Relaxed structures from a DFT study of interstitial Si in InAl7N8 (Cm)

They can include metastable forms and reference structures, such as a clean host or a free molecule. Learned potentials proposed many of the starting structures, and made any amorphous part.

A periodic cell (Al28In4N32Si), relaxed in r2SCAN:
65
Lattice="-5.0701 6.3149 5.4776 5.0701 6.3149 -5.4776 -5.1002 6.3149 -5.4806" pbc="T T T"
Al 0.036 11.004 -8.164
N -0.658 9.426 -7.479
Al -2.571 9.682 -7.256
Al -2.65 15.78 -7.334
N -0.302 12.626 -7.104
Si -1.992 12.12 -6.668
Al -0.088 6.324 -5.476
In 5.02 6.325 -5.456
In -0.017 9.511 -5.507
N 2.1 9.552 -5.505
In -4.989 12.62 -5.475
N -3.184 15.759 -5.467
N 1.895 6.33 -5.424
N -3.232 9.439 -5.399
Al -5.129 9.461 -5.41
Al -5.119 15.78 -5.424
N -2.896 12.653 -5.167
N -0.764 7.804 -4.553
Al -2.618 7.872 -4.573
Al 2.521 7.993 -4.604
N -5.72 10.947 -4.465
Al -2.49 10.981 -4.472
N -5.702 14.3 -4.48
N -5.789 7.996 -4.405
N -0.577 11.17 -4.386
Al -2.48 14.265 -4.439
N -5.76 17.254 -4.418
N 1.559 4.484 -3.073
N 1.635 8.155 -2.971
Al -0.246 4.58 -2.839
Al -0.212 8.081 -2.824
N -3.106 4.729 -2.738
Al -5.084 7.894 -2.674
N -3.135 7.892 -2.722
Al -5.104 11.013 -2.715
N -3.193 11.009 -2.672
Al 0.031 11.099 -2.656
Al -5.073 14.191 -2.736
N -3.174 14.238 -2.674
Al 1.587 6.336 -2.644
N -0.503 6.331 -2.049
N -5.824 9.44 -1.957
N -0.716 12.655 -1.94
N -0.646 3.117 -1.76
Al -2.529 3.151 -1.811
Al -2.563 6.32 -1.818
Al -2.523 9.473 -1.83
N -0.631 9.546 -1.771
N -5.657 12.615 -1.834
Al -2.603 12.629 -1.841
Al -7.58 12.671 -1.821
N -2.94 9.403 -0.05
In -5.041 9.485 -0.009
N -8.127 12.626 -0.019
N -2.995 6.332 0.07
Al -4.887 6.343 0.208
Al -2.538 10.969 0.856
Al -7.687 11.055 0.877
N -5.859 11.166 0.902
Al -2.482 4.746 0.986
Al -2.468 7.919 1.009
N -5.659 7.821 1.069
N -3.136 4.794 2.789
Al -5.019 7.906 2.814
N -3.118 7.921 2.806

A periodic cell (Al28In4N32Si, charge -2), relaxed in r2SCAN:
65
Lattice="-5.0701 6.3149 5.4776 5.0701 6.3149 -5.4776 -5.1002 6.3149 -5.4806" pbc="T T T"
Al 0.063 10.922 -8.425
N -0.672 9.437 -7.481
Al -2.423 12.519 -7.379
Al -2.577 9.429 -7.324
N -0.51 12.56 -7.349
Si -3.175 15.451 -5.608
Al -5.068 9.434 -5.483
N -3.124 9.387 -5.478
In 0.107 9.411 -5.546
N 2.205 9.414 -5.501
N -2.811 12.397 -5.516
Al 0.038 12.497 -5.511
In -4.897 12.824 -5.496
In -5.008 18.729 -5.469
N -4.131 16.635 -4.806
Al 2.617 7.763 -4.655
N -5.674 7.917 -4.577
Al -2.467 10.888 -4.557
N -5.655 10.99 -4.592
N -0.631 7.794 -4.469
Al -2.492 7.873 -4.549
N -0.599 11.047 -4.494
Al -2.318 13.804 -4.353
N -5.937 14.297 -4.429
N 1.979 7.735 -2.901
Al -5.037 7.802 -2.824
N -3.146 7.844 -2.761
Al -5.041 11.024 -2.836
N -3.153 10.99 -2.774
Al -5.097 14.184 -2.776
Al 0.044 7.88 -2.716
Al 0.008 10.995 -2.744
N -3.154 14.102 -2.665
N -3.041 4.726 -2.583
Al -0.049 4.729 -2.643
N 1.799 4.674 -2.622
Al -7.537 9.415 -2.256
N -5.655 9.417 -2.167
Al -2.447 3.092 -1.86
N -0.654 6.343 -1.924
Al -2.598 9.421 -1.861
N -0.689 12.541 -1.941
Al -7.548 12.568 -1.865
N -5.652 12.57 -1.883
N -0.558 3.077 -1.838
Al -2.527 6.32 -1.794
N -0.69 9.461 -1.834
Al -2.588 12.521 -1.798
In -5.44 9.393 -0.051
N -3.272 12.617 -0.066
N -3.125 6.271 -0.012
N -3.086 9.427 -0.024
Al -5.159 12.642 -0.015
N -7.927 12.659 -0.033
Al -0.654 9.619 0.147
Al -2.432 4.739 0.831
Al -2.689 7.838 0.96
Al -2.928 11.062 0.978
N -5.52 7.589 1.061
Al -7.564 11.147 1.06
N -5.63 11.191 1.052
N -1.169 11.161 1.147
N -3.13 4.749 2.609
Al -5.018 7.793 2.814
N -3.151 7.824 2.808

A periodic cell (Al56In8N64Si, charge -2), relaxed in r2SCAN:
129
Lattice="-10.1702 -6.3149 -0.003 10.1702 -6.3149 0.003 0.0301 -6.3149 10.9582" pbc="T T T"
N -2.98 -9.488 0.019
Al -0.044 -9.485 0.034
N 1.91 -9.476 0.026
N -8.042 -6.311 0.001
Al -5.121 -6.301 0.029
N -3.175 -6.324 0.029
N 2.115 -6.311 0.008
Al 5.022 -6.311 0.043
N 6.965 -6.319 0.046
N -2.995 -3.16 0
Al -0.032 -3.16 0.03
N 1.921 -3.152 0.032
Al -2.571 -7.903 0.949
Al 2.527 -7.892 0.95
Al 7.616 -7.872 0.906
Al -2.54 -4.773 0.884
Al 2.552 -4.728 0.95
Al -2.574 -11.057 0.961
Al 2.546 -11.054 0.957
N -0.689 -10.954 1.003
N -0.69 -8.017 0.997
Al -7.612 -7.885 0.952
N -5.743 -7.769 1.021
N 4.394 -7.778 1.019
N -5.757 -4.835 1.041
N 4.422 -4.829 1.012
N -0.663 -4.636 0.979
N -0.673 -1.685 0.993
N -3.173 -4.806 2.621
Al -0.05 -11.052 2.739
N 1.856 -11.04 2.748
Al -10.141 -7.892 2.724
Al -0.063 -7.905 2.735
N 1.837 -7.891 2.735
N 6.966 -7.835 2.661
Al 0.023 -4.742 2.712
N 1.92 -4.73 2.74
N -3.208 -11.072 2.76
Al 5.08 -11.012 2.809
N -8.242 -7.879 2.751
Al -5.123 -7.855 2.777
N -3.208 -7.889 2.755
Al 5.044 -7.875 2.774
Al 5.043 -4.749 2.775
Al 7.68 -9.464 3.319
N -0.603 -3.164 3.395
N -0.75 -9.479 3.495
N 4.359 -6.314 3.545
N -0.595 -12.64 3.646
Al -2.647 -9.481 3.646
Al 2.487 -9.457 3.6
N -5.787 -6.279 3.555
Al -2.526 -6.316 3.633
N -0.617 -6.312 3.62
Al 2.468 -6.316 3.65
Al -2.521 -12.642 3.653
Al 2.495 -12.608 3.666
Al -7.647 -9.467 3.679
N -5.702 -9.459 3.665
N 4.356 -9.423 3.655
Si 6.964 -9.76 5.393
In -0.039 -9.513 5.44
N 1.804 -6.267 5.43
Al -0.045 -12.629 5.507
N 1.885 -12.624 5.488
N -2.929 -12.537 5.465
In 5.179 -12.447 5.51
N -8.188 -9.461 5.481
Al -5.142 -9.45 5.512
N -3.177 -9.508 5.499
N 2.088 -9.459 5.479
In 9.858 -9.493 5.499
N -2.885 -6.506 5.481
In 5.091 -6.414 5.53
Al -0.073 -6.34 5.466
Al 4.414 -9.267 5.651
N 6.003 -8.564 6.173
Al 2.511 -14.217 6.404
Al -7.679 -11.039 6.396
Al -2.549 -11.04 6.435
Al -2.533 -8.007 6.44
N -5.752 -7.93 6.446
N -0.628 -14.019 6.548
N -0.66 -11.157 6.512
Al 2.425 -11.086 6.468
N -5.779 -10.923 6.462
N -0.633 -7.833 6.505
Al 2.183 -7.786 6.494
Al -2.538 -14.069 6.551
N 4.241 -10.915 6.569
N -0.539 -4.978 6.576
Al 7.776 -11.384 6.655
N 3.907 -7.707 6.683
Al 5.147 -7.971 8.048
N 1.919 -14.189 8.25
Al 5.048 -14.214 8.203
Al -5.127 -11.054 8.21
N -3.19 -11.042 8.241
Al 5.053 -11.014 8.234
N -3.188 -7.934 8.246
Al 0.003 -14.186 8.255
N -8.226 -11.089 8.258
Al -0.039 -11.065 8.262
N 1.855 -11.064 8.283
Al -0.102 -7.893 8.295
Al 0.051 -4.791 8.281
N -3.097 -14.191 8.399
N 6.967 -11.102 8.358
N 1.75 -7.875 8.353
N -0.702 -12.621 9.027
N -5.785 -9.465 8.991
N 4.372 -9.449 8.986
N -0.765 -6.318 9.037
Al -2.472 -15.798 9.14
N -0.542 -15.811 9.148
Al 2.501 -15.793 9.124
Al -7.525 -12.666 9.109
Al 2.59 -12.628 9.132
N 4.502 -12.629 9.148
Al -2.533 -9.497 9.137
Al 2.481 -9.451 9.124
Al 7.532 -12.667 9.204
N -5.621 -12.636 9.151
Al -2.59 -12.619 9.179
N -0.633 -9.494 9.166
In -5.059 -15.761 10.924
In -10.113 -12.631 10.946
In 5.094 -15.788 10.958
In 0.042 -12.647 10.957

A periodic cell (Al28In4N32Si, charge -2), relaxed in r2SCAN:
65
Lattice="-5.0701 6.3149 5.4776 5.0701 6.3149 -5.4776 -5.1002 6.3149 -5.4806" pbc="T T T"
Al -0.029 11.003 -8.199
N -0.707 9.447 -7.391
Al -2.493 12.628 -7.253
N -0.586 12.61 -7.273
Al -2.603 9.411 -7.232
In 0.061 9.472 -5.453
N 2.154 9.451 -5.502
Al -0.016 6.35 -5.393
N 1.887 6.309 -5.429
Al -5.121 9.455 -5.417
N -3.177 9.468 -5.397
N -2.926 12.512 -5.417
Al -0.015 12.595 -5.44
In -5.01 12.762 -5.412
Si -3.418 15.704 -5.357
In -5.059 18.83 -5.438
N -3.007 6.485 -5.317
Al 2.569 7.854 -4.571
N -5.743 7.951 -4.505
N -5.731 10.98 -4.505
Al -2.54 10.982 -4.494
N -0.686 11.141 -4.478
N -0.646 7.822 -4.417
Al -2.523 7.976 -4.447
Al -2.403 13.972 -4.342
N -5.945 14.265 -4.345
N -6.002 17.342 -4.347
Al -5.049 7.81 -2.78
N 1.939 7.838 -2.782
Al -5.075 11.038 -2.754
N -3.174 7.878 -2.68
Al 0.003 7.92 -2.656
N -3.194 11.039 -2.706
Al -0.051 11.028 -2.739
Al -5.144 14.177 -2.673
N 1.89 4.722 -2.564
N -3.157 4.778 -2.614
Al 0.02 4.764 -2.566
N -3.201 14.115 -2.603
N -5.617 9.391 -2.132
Al -7.529 9.495 -2.096
Al -2.502 3.13 -1.869
N -0.687 6.357 -1.867
N -0.779 9.489 -1.869
N -0.719 12.583 -1.919
N -0.583 3.133 -1.786
Al -2.572 6.351 -1.757
Al -2.654 9.46 -1.815
N -5.658 12.571 -1.759
Al -2.606 12.562 -1.746
Al -7.567 12.311 -1.619
N -7.329 10.556 -0.629
N -3.176 6.31 0.025
In -5.32 9.526 -0.032
N -3.008 9.459 0.066
Al -0.602 9.501 0.086
Al -2.507 4.754 0.868
N -5.601 7.737 1.076
Al -2.695 7.828 1.073
Al -2.741 11.077 1.064
Al -7.462 11.261 1.08
N -5.549 11.249 1.179
N -3.244 4.714 2.555
Al -5.035 7.84 2.85
N -3.172 7.797 2.908

A periodic cell (Al56In8N64Si, charge -2), relaxed in r2SCAN:
129
Lattice="-10.1702 -6.3149 -0.003 10.1702 -6.3149 0.003 0.0301 -6.3149 10.9582" pbc="T T T"
Al -0.06 -9.454 0.038
N 1.899 -9.45 0.036
N 2.14 -6.43 0.021
Al -5.095 -6.294 0.046
N -3.173 -6.301 0.012
Al 5.047 -6.304 0.005
In 10.146 -6.328 0.033
In 0.035 -6.23 0.019
Al -0.586 -3.094 0.01
N -8.134 -6.121 0.127
Si 1.676 -3.214 0.069
Al -2.605 -11.009 0.933
Al -2.586 -7.898 0.945
Al 2.526 -10.953 1
N -0.72 -10.91 1.013
N -0.689 -7.969 0.997
Al 2.543 -7.942 0.965
N 4.436 -7.78 1.017
Al 7.483 -7.818 0.994
Al -7.5 -7.659 1.048
N 4.516 -4.863 1.028
N -5.747 -4.809 1.028
Al -2.634 -4.768 0.987
N -5.602 -7.67 1.144
Al 2.657 -4.95 1.09
N -0.808 -4.65 1.074
N -0.88 -1.575 1.092
Al -0.035 -11.026 2.746
Al -0.034 -7.901 2.742
Al -0.02 -4.706 2.749
Al -0.006 -1.587 2.727
Al -5.07 -11.055 2.765
N -3.171 -11.064 2.779
Al 5.048 -11.061 2.782
N 1.889 -11.003 2.797
Al -5.049 -7.858 2.834
N -3.146 -7.872 2.802
N 1.896 -7.918 2.769
Al 5.038 -7.867 2.777
N 6.926 -7.865 2.81
N -8.265 -7.843 2.846
N 1.888 -4.785 2.847
N -3.223 -4.748 2.796
N -0.709 -9.464 3.53
N 4.355 -6.299 3.522
N -0.715 -3.143 3.524
Al -7.594 -9.468 3.625
N -5.812 -6.294 3.556
Al -2.488 -12.625 3.654
N -0.58 -12.619 3.673
Al 2.472 -12.598 3.697
N -5.659 -9.474 3.677
Al -2.587 -9.473 3.666
Al 2.575 -9.466 3.657
N 4.489 -9.461 3.668
Al 7.564 -9.462 3.655
Al -2.486 -6.306 3.659
N -0.583 -6.306 3.664
Al 2.469 -6.336 3.69
In -5.06 -12.622 5.463
N -2.951 -12.631 5.483
Al -0.016 -12.624 5.519
N 1.924 -12.64 5.516
In -10.143 -9.475 5.471
N -8.042 -9.495 5.486
Al -5.132 -9.498 5.526
N -3.173 -9.485 5.508
In 0.023 -9.475 5.489
N 2.133 -9.49 5.459
Al 5.08 -9.48 5.51
N 7.036 -9.475 5.509
In -5.06 -6.349 5.478
N -2.959 -6.313 5.48
Al -0.019 -6.323 5.507
N 1.921 -6.321 5.49
Al -2.507 -14.207 6.429
Al 2.529 -14.227 6.438
Al -2.536 -11.057 6.44
Al 2.57 -11.078 6.385
Al 7.671 -11.06 6.43
N 4.447 -10.969 6.443
Al -2.557 -7.898 6.42
Al 2.555 -7.883 6.355
N -0.703 -7.78 6.449
N -0.636 -14.096 6.496
N -0.661 -11.165 6.498
Al -7.648 -11.083 6.47
N -5.766 -10.962 6.495
N -5.764 -8.024 6.486
N 4.442 -7.999 6.458
N -0.631 -4.856 6.494
N 1.823 -7.91 8.022
N 1.933 -11.098 8.146
N -3.124 -14.211 8.223
Al 5.031 -14.241 8.229
Al -5.153 -11.089 8.242
N -3.237 -11.066 8.222
Al 5.157 -11.112 8.165
N 7.052 -11.075 8.218
N -3.241 -7.896 8.212
Al -0.04 -7.905 8.189
Al 5.142 -7.92 8.198
Al -0.007 -14.19 8.254
N 1.908 -14.212 8.251
N -8.258 -11.125 8.27
Al 0.009 -11.029 8.253
Al 0.019 -4.785 8.255
N 4.572 -9.552 8.809
Al 2.659 -9.444 8.84
N -0.685 -12.609 9.016
N -5.804 -9.496 9
Al -2.61 -9.478 9.047
N -0.765 -9.459 9.019
N -0.703 -6.349 9.01
Al -2.524 -15.798 9.143
N -0.585 -15.796 9.147
Al 2.464 -15.842 9.14
Al 7.589 -12.652 9.125
Al -2.579 -12.621 9.131
Al 2.586 -12.616 9.136
N 4.506 -12.644 9.122
N -5.638 -12.679 9.159
Al -7.563 -12.966 9.32
N 2.869 -8.363 10.294
In 5.106 -15.779 10.941
In 4.883 -9.385 10.898
N -3.048 -15.764 10.953
N 6.989 -12.605 10.954
N -2.927 -9.457 10.952

A periodic cell (Al28In4N32Si, charge -2), relaxed in r2SCAN:
65
Lattice="-5.0701 6.3149 5.4776 5.0701 6.3149 -5.4776 -5.1002 6.3149 -5.4806" pbc="T T T"
Al -0.042 11.026 -8.228
N -0.721 9.477 -7.424
N -0.632 12.611 -7.314
Al -2.535 12.673 -7.278
Al -2.608 15.732 -7.257
Al 2.45 9.498 -7.209
Al -2.572 9.69 -7.152
In 0.014 9.468 -5.458
N -3.06 12.601 -5.476
Al -0.09 12.651 -5.461
N -3.172 15.84 -5.454
N -2.914 6.252 -5.355
Al -5.153 9.476 -5.414
N 2.097 9.555 -5.36
Al 0.01 6.263 -5.285
N 1.906 6.346 -5.319
N -3.179 9.552 -5.336
N -5.545 14.403 -4.659
Al -2.547 7.902 -4.53
Al 2.541 7.939 -4.475
N -5.747 7.993 -4.459
Al -2.558 11.105 -4.466
N -0.674 11.178 -4.464
Al -2.796 14.22 -4.54
N -5.725 17.32 -4.497
N -0.673 7.783 -4.436
N -5.783 10.929 -4.402
Al -5.435 14.093 -2.776
N -3.221 4.697 -2.701
Al -0.019 4.694 -2.671
N 1.894 4.855 -2.673
Al -5.104 7.881 -2.72
N -3.198 7.907 -2.733
Al -0.028 7.873 -2.697
N 1.883 7.881 -2.672
Al -5.088 10.943 -2.671
N -3.233 10.998 -2.723
Al -0.072 11.068 -2.701
N -3.227 14.223 -2.662
N -0.751 6.291 -1.981
Al -2.642 6.295 -1.882
N -5.791 9.405 -1.892
Al -2.508 9.486 -1.878
N -0.615 9.459 -1.858
N -1.007 12.478 -1.901
N -0.718 3.169 -1.752
Al -7.411 12.36 -1.665
Al -2.863 12.581 -1.733
N -5.452 12.458 -1.608
N -3.237 6.352 -0.112
N -2.912 9.541 -0.067
In -0.043 6.245 -0.023
Al 0.022 9.586 -0.049
In -5.01 9.362 0.113
Al -2.372 7.903 0.725
N -6.021 7.74 0.905
Al -7.592 10.994 1.024
Al -2.498 11.072 0.986
Al -2.543 4.986 1.134
N -5.718 11.076 1.082
N -2.075 6.875 2.221
Al -5.687 7.771 2.728
Si -3.442 7.914 2.833
N -3.253 4.626 2.895
In -4.993 6.388 5.345

A periodic cell (Al28In4N32Si, charge -1, atomic moments summing to 0.5 μB), relaxed in r2SCAN:
65
Lattice="-5.0701 6.3149 5.4776 5.0701 6.3149 -5.4776 -5.1002 6.3149 -5.4806" pbc="T T T"
Al -0.054 10.98 -8.247
N -0.727 9.437 -7.424
Al -2.623 9.423 -7.272
Al 2.556 9.417 -7.33
Al -2.501 12.6 -7.286
N -0.594 12.593 -7.313
In 0.035 9.447 -5.485
N 2.131 9.453 -5.491
N -2.924 12.443 -5.465
Al -0.057 12.566 -5.472
In -5.02 12.75 -5.46
In -5.071 18.811 -5.459
Al -0.018 6.338 -5.441
N 1.876 6.306 -5.429
N -2.986 6.395 -5.44
N -3.189 9.421 -5.436
Si -3.641 15.47 -5.277
Al 2.551 7.853 -4.564
N -0.664 7.787 -4.458
N -5.757 7.938 -4.532
Al -2.54 7.911 -4.518
Al -2.538 10.93 -4.523
N -5.746 10.972 -4.537
N -0.68 11.112 -4.487
N -6.006 14.206 -4.356
N -6.027 17.33 -4.384
Al -2.465 13.848 -4.302
Al -5.074 7.809 -2.81
Al -5.081 11.052 -2.796
N -3.162 4.706 -2.739
N -3.198 7.834 -2.748
Al -0.033 7.9 -2.691
N 1.926 7.874 -2.737
N -3.204 11.036 -2.739
Al -0.053 11.016 -2.746
Al -5.145 14.174 -2.71
Al -0.004 4.748 -2.611
N 1.866 4.716 -2.603
N -3.206 14.087 -2.555
N -5.609 9.416 -2.157
Al -7.502 9.532 -2.113
N -0.72 6.329 -1.913
Al -2.68 9.432 -1.895
N -0.806 9.47 -1.925
N -0.727 12.567 -1.936
N -0.606 3.125 -1.812
Al -2.603 6.304 -1.816
Al -7.603 12.53 -1.788
N -5.692 12.568 -1.794
Al -2.605 12.533 -1.735
N -7.427 10.115 -0.417
In -5.305 9.465 -0.054
Al -0.037 3.131 0.036
N -3.217 6.274 -0.024
N -2.981 9.437 0.014
Al -0.781 9.466 0.042
Al -2.521 4.754 0.864
Al -2.735 7.794 1.016
Al -2.768 11.075 1.04
Al -7.42 11.248 0.997
N -5.667 7.704 1.054
N -5.537 11.224 1.112
N -3.204 4.759 2.617
Al -5.09 7.834 2.821
N -3.22 7.824 2.848

A periodic cell (Al56In8N64Si, charge -1, atomic moments summing to 0.4 μB), relaxed in r2SCAN:
129
Lattice="-10.1702 -6.3149 -0.003 10.1702 -6.3149 0.003 0.0301 -6.3149 10.9582" pbc="T T T"
Al -0.052 -9.46 0.033
N 1.906 -9.493 0.024
N 2.163 -6.507 0.009
Al -5.083 -6.293 0.016
Al 5.039 -6.313 0.01
N -8.082 -6.19 0.025
In 0.052 -6.221 0.026
Al -0.753 -3.115 0.015
In -0.004 -0.034 0.016
Si 1.467 -3.453 0.177
Al -2.581 -11.023 0.931
Al -2.572 -7.901 0.937
Al 2.538 -11.002 0.964
N -0.694 -10.931 0.998
N -0.675 -7.976 0.99
Al 2.559 -8 0.971
N 4.454 -7.803 1.022
Al 7.472 -7.8 1.004
Al -7.451 -7.659 0.99
N 4.468 -4.89 1.046
N -5.736 -4.821 1.01
Al -2.665 -4.804 1.004
N -5.586 -7.671 1.097
N -0.859 -4.694 1.109
N -0.886 -1.564 1.086
Al 2.624 -5.086 1.17
Al -0.026 -11.041 2.737
N -8.252 -7.899 2.742
Al -0.031 -7.911 2.738
Al -0.018 -1.609 2.714
Al -5.067 -11.073 2.767
N -3.164 -11.075 2.771
Al 5.034 -11.075 2.78
N 1.899 -11.038 2.766
Al -5.044 -7.865 2.803
N -3.143 -7.878 2.788
N 1.904 -7.942 2.774
Al 5.043 -7.886 2.787
N 6.931 -7.875 2.816
N -3.243 -4.759 2.807
Al -0.021 -4.726 2.76
N 1.895 -4.82 2.92
N -0.702 -9.48 3.52
N -5.819 -6.319 3.542
N 4.361 -6.317 3.53
N -0.716 -3.155 3.521
Al -7.581 -9.495 3.634
Al -2.477 -12.634 3.651
N -0.562 -12.636 3.666
Al 2.47 -12.634 3.667
N -5.652 -9.477 3.664
Al -2.583 -9.479 3.657
Al 2.574 -9.495 3.664
N 4.484 -9.479 3.673
Al 7.562 -9.474 3.656
Al 2.48 -6.376 3.731
Al -2.485 -6.316 3.659
N -0.58 -6.326 3.675
In -5.042 -12.617 5.462
N -2.936 -12.627 5.478
Al -0.012 -12.625 5.516
N 1.931 -12.637 5.503
In -10.147 -9.468 5.466
N -8.043 -9.474 5.477
Al -5.112 -9.483 5.514
N -3.155 -9.48 5.505
In 0.016 -9.471 5.482
N 2.129 -9.483 5.482
Al 5.079 -9.476 5.513
N 7.034 -9.472 5.511
In -5.058 -6.335 5.469
N -2.955 -6.312 5.48
Al -0.017 -6.319 5.511
N 1.925 -6.328 5.525
Al -2.499 -14.204 6.424
Al 2.54 -14.216 6.429
Al -7.636 -11.059 6.436
Al -2.516 -11.055 6.432
Al 2.569 -11.07 6.408
Al 7.669 -11.055 6.427
Al -2.54 -7.89 6.419
Al 2.564 -7.88 6.386
N -0.631 -14.093 6.494
N -0.639 -11.166 6.502
N 4.445 -10.962 6.454
N -5.758 -10.948 6.479
N -5.756 -8.016 6.477
N 4.447 -7.989 6.458
N -0.676 -7.775 6.465
N -0.63 -4.847 6.488
N 1.882 -7.852 8.117
Al -5.008 -14.204 8.184
N -3.113 -14.197 8.22
Al -0.002 -14.178 8.249
N 1.916 -14.195 8.237
Al 5.041 -14.218 8.218
N -8.255 -11.084 8.247
Al -5.13 -11.063 8.22
N -3.226 -11.063 8.212
Al 5.157 -11.08 8.175
N 7.053 -11.059 8.22
Al 10.169 -11.074 8.247
N 1.95 -11.044 8.214
N -3.235 -7.881 8.207
Al -0.025 -7.887 8.207
Al 0.011 -11.017 8.265
N 4.587 -9.497 8.82
Al 2.705 -9.389 8.857
N -0.668 -12.6 9.02
N -5.791 -9.48 8.991
Al -2.61 -9.467 9.016
N -0.766 -9.441 9.004
N -0.695 -6.328 9.008
Al -2.515 -15.786 9.14
N -0.575 -15.784 9.142
Al 2.477 -15.8 9.134
N -5.659 -12.654 9.135
Al -2.556 -12.614 9.125
Al 2.599 -12.626 9.141
N 4.513 -12.626 9.123
Al 7.588 -12.64 9.125
Al -7.585 -12.699 9.157
N 2.781 -8.797 10.547
N -3.146 -12.627 10.95
In -5.043 -9.472 10.929
N -2.89 -9.462 10.946
In 4.922 -9.438 10.919
N -3.027 -15.778 10.954
N 6.985 -12.602 10.952

A periodic cell (Al28In4N32Si, charge -1, atomic moments summing to 0.5 μB), relaxed in r2SCAN:
65
Lattice="-5.0701 6.3149 5.4776 5.0701 6.3149 -5.4776 -5.1002 6.3149 -5.4806" pbc="T T T"
Al -0.068 11.028 -8.122
N -0.688 9.422 -7.396
Al -2.487 12.641 -7.3
N -0.592 12.655 -7.291
Al -2.56 9.415 -7.244
Si 1.967 6.633 -5.633
N -3.057 6.308 -5.465
In 4.861 6.366 -5.516
In 0.122 9.315 -5.464
Al -5.05 9.538 -5.46
N -3.139 9.46 -5.457
N 2.218 9.608 -5.469
In -5 12.643 -5.497
N -2.901 12.64 -5.462
N -3.288 15.782 -5.5
Al -2.474 11.002 -4.609
Al -2.489 14.3 -4.631
Al -2.66 7.904 -4.484
N -5.703 10.988 -4.463
N -0.6 11.096 -4.536
N -0.793 7.756 -4.417
N -5.546 8.119 -4.387
N -5.724 14.275 -4.444
N -5.725 17.234 -4.43
Al 2.767 8.226 -4.3
N -3.125 14.322 -2.874
Al 0.022 4.771 -2.806
N -3.143 10.997 -2.827
Al 0.051 11.025 -2.793
N -3.158 7.908 -2.653
Al -0.007 7.867 -2.733
Al -5.074 11.058 -2.713
Al -5.056 14.193 -2.704
N -3.283 4.743 -2.612
N 1.976 4.691 -2.561
Al -5.031 7.937 -2.632
N 1.925 7.943 -2.625
Al -2.43 12.655 -2.257
N -0.557 12.632 -2.118
N -0.672 6.305 -1.953
Al -2.441 3.199 -1.854
N -5.781 9.506 -1.919
N -0.568 9.483 -1.851
N -0.526 3.158 -1.808
Al -2.575 6.307 -1.809
Al -7.677 9.53 -1.762
Al -2.463 9.478 -1.834
Al -7.661 12.633 -1.841
N -5.752 12.612 -1.806
Al -5.072 6.314 0.026
N -3.128 6.327 0.031
N -2.847 9.348 -0.005
Al -0.088 9.434 0.017
In -4.984 9.622 0.028
Al -5.671 12.437 0.159
N -4.014 11.713 0.526
Al -2.473 4.824 0.949
N -5.682 7.823 0.946
Al -2.484 7.835 0.96
Al -7.932 10.991 1.015
Al -2.52 10.828 1.115
N -6.166 10.925 1.188
N -3.13 4.745 2.739
Al -5.024 7.935 2.689
N -3.135 7.891 2.75

A periodic cell (Al28In4N32Si), relaxed in r2SCAN:
65
Lattice="-5.0701 6.3149 5.4776 5.0701 6.3149 -5.4776 -5.1002 6.3149 -5.4806" pbc="T T T"
Al -0.022 10.999 -8.129
N -0.743 9.419 -7.417
Al 2.552 9.406 -7.28
Al -2.523 12.577 -7.317
N -0.613 12.605 -7.286
Al -2.626 15.764 -7.321
Al -2.615 9.373 -7.188
N 2.632 6.937 -5.865
In 0.017 9.358 -5.466
N 2.106 9.566 -5.455
In -5.065 12.614 -5.487
N -2.964 12.61 -5.486
N -3.223 15.746 -5.52
N -3.175 9.446 -5.394
Al -5.079 9.491 -5.438
Al -0.054 12.596 -5.438
Al -2.549 14.223 -4.617
Al 2.752 8.126 -4.484
N -5.743 10.938 -4.469
Al -2.542 11.023 -4.542
N -0.679 11.094 -4.516
N -5.782 14.293 -4.5
N -0.83 7.778 -4.424
Al -2.701 7.892 -4.442
N -5.562 8.061 -4.382
N -5.665 17.184 -4.42
N -3.228 14.263 -2.867
N 1.909 7.834 -2.778
Al -0.001 10.979 -2.796
Al -5.148 14.186 -2.758
Al -0.062 4.687 -2.692
Al -0.043 7.825 -2.749
Al -5.133 11.056 -2.708
N -3.179 11.062 -2.696
N -3.226 4.685 -2.639
Al -5.075 7.904 -2.631
N -3.193 7.887 -2.622
N 1.875 4.617 -2.514
N -0.548 12.585 -2.112
Al -2.426 12.737 -2.13
N -0.713 6.275 -1.951
N -5.897 12.627 -1.958
N -5.808 9.481 -1.93
Al -7.77 12.593 -1.919
N -0.605 3.093 -1.78
Al -2.603 6.277 -1.795
N -0.589 9.437 -1.835
Al -2.494 9.463 -1.801
N -3.176 6.284 0.038
N -2.948 9.351 0.023
Al -0.031 9.419 0.002
In -5.061 9.524 0.023
N -8.04 12.587 0
Al -5.898 12.554 -0.026
In -0.2 12.624 -0.034
Si -3.624 12.236 0.183
Al -2.541 7.8 0.949
Al -2.52 4.767 0.951
N -5.748 7.783 0.966
Al -7.81 10.947 1.012
N -5.972 11.027 1.124
Al -2.412 10.667 1.263
N -3.194 4.676 2.72
Al -5.07 7.896 2.699
N -3.196 7.89 2.741
